Crystal record: Y2Cr2In (Cmmm)

This crystal was derived from Y2Fe2In (Cmmm; itself a constructed crystal) by replacing Fe by Cr.

Method
Structure relaxed by r2SCAN in our DFT code. Relaxed separately: the hybrid HSE06 (our DFT code), PBEsol (our DFT code) and the machine-learned potential PET-OMat-S.

Computing times, on virtual CPUs of a shared AMD EPYC server
Method | k-points | One run
r2SCAN (our DFT code) | 10×10×9 | 72 s on 1 CPU
r2SCAN (GPAW) | 10×10×9 | not given
PBEsol (our DFT code) | 10×10×9 | 54 s on 1 CPU
OFR2 (VASP) | 10×10×9 | not given
r2SCAN (our DFT code, second run) | 10×10×9 | 52 s on 1 CPU
HSE06 (our DFT code) | 10×10×9 | 54 s on 12 CPUs
PET-OMat-S | n/a | under 1 s on 1 CPU
PBEsol+DMFT (w2dynamics) | 10×8×10 | not given
One run is the wall time to compute the 5-atom cell from scratch, at fixed geometry with those k-points, plus any analysis of its bands, orbitals and charges, which differs between methods. DMFT's k-points and times are for primitive cells, which can have fewer atoms, and one run covers its bands and all the iterations of its loop.

The properties listed below are for a state with no moment on Cr. Bulk Y2Cr2In (Y2Cr2In) was computed without spin, since parallel spins gain little or nothing in it. At its relaxed geometry under PBEsol, an antiparallel start keeps its moments and ends about 10 meV per magnetic atom lower, which may be the k-mesh's error, so whether it is magnetic is left open. HSE06 tends to make a metal's bands too wide and its moments too large, so a GGA is often nearer to measurement. The density of states is a broadened average over interpolated bands, and can be 20% or more from the value at the Fermi level itself.

Structure
data_Y2Cr2In
_symmetry_space_group_name_H-M 'Cmmm'
_symmetry_Int_Tables_number 65
_cell_length_a 3.411
_cell_length_b 13.888
_cell_length_c 4.572
_cell_angle_alpha 90
_cell_angle_beta 90
_cell_angle_gamma 90
loop_
_atom_site_label
_atom_site_fract_x
_atom_site_fract_y
_atom_site_fract_z
Cr1 0 0.299 0.5
Y1 0 0.1388 0
In1 0 0.5 0.5

Stability
At 0 K, PBEsol finds no imaginary vibration at the zone centre. In r2SCAN it is unstable against its elements.

Properties
Property | Method and value
Formation energy (eV/atom) | r2SCAN gives 0.214, HSE06 gives 0.552, PBEsol gives 0.103, PET-OMat-S gives 0.065
Volume per atom (Å³) | r2SCAN gives 21.66, HSE06 gives 21.57, PBEsol gives 20.87, PET-OMat-S gives 23.03
Bulk modulus (GPa) | PBEsol gives 79, PET-OMat-S gives 65
Density of states within 0.4 eV of E_F (states/eV per atom) | r2SCAN gives 0.94, HSE06 gives 0.60, PBEsol gives 1.04
Shear modulus (GPa) | PBEsol gives 30, PET-OMat-S gives 25
Debye temperature from elasticity (K) | PBEsol gives 264, PET-OMat-S gives 247

It has no band gap in r2SCAN, and the states at the Fermi level are mainly Cr d and Y d. It has none in HSE06 either. Dynamical mean-field theory (PBEsol+DMFT in w2dynamics; U = 4.5 eV and J = 0.7 eV on Cr d) describes the paramagnet at 600 K. Such results depend on U and J. The paramagnet is a Fermi liquid. It has a mass enhancement of 1.3 and no large unscreened d moment.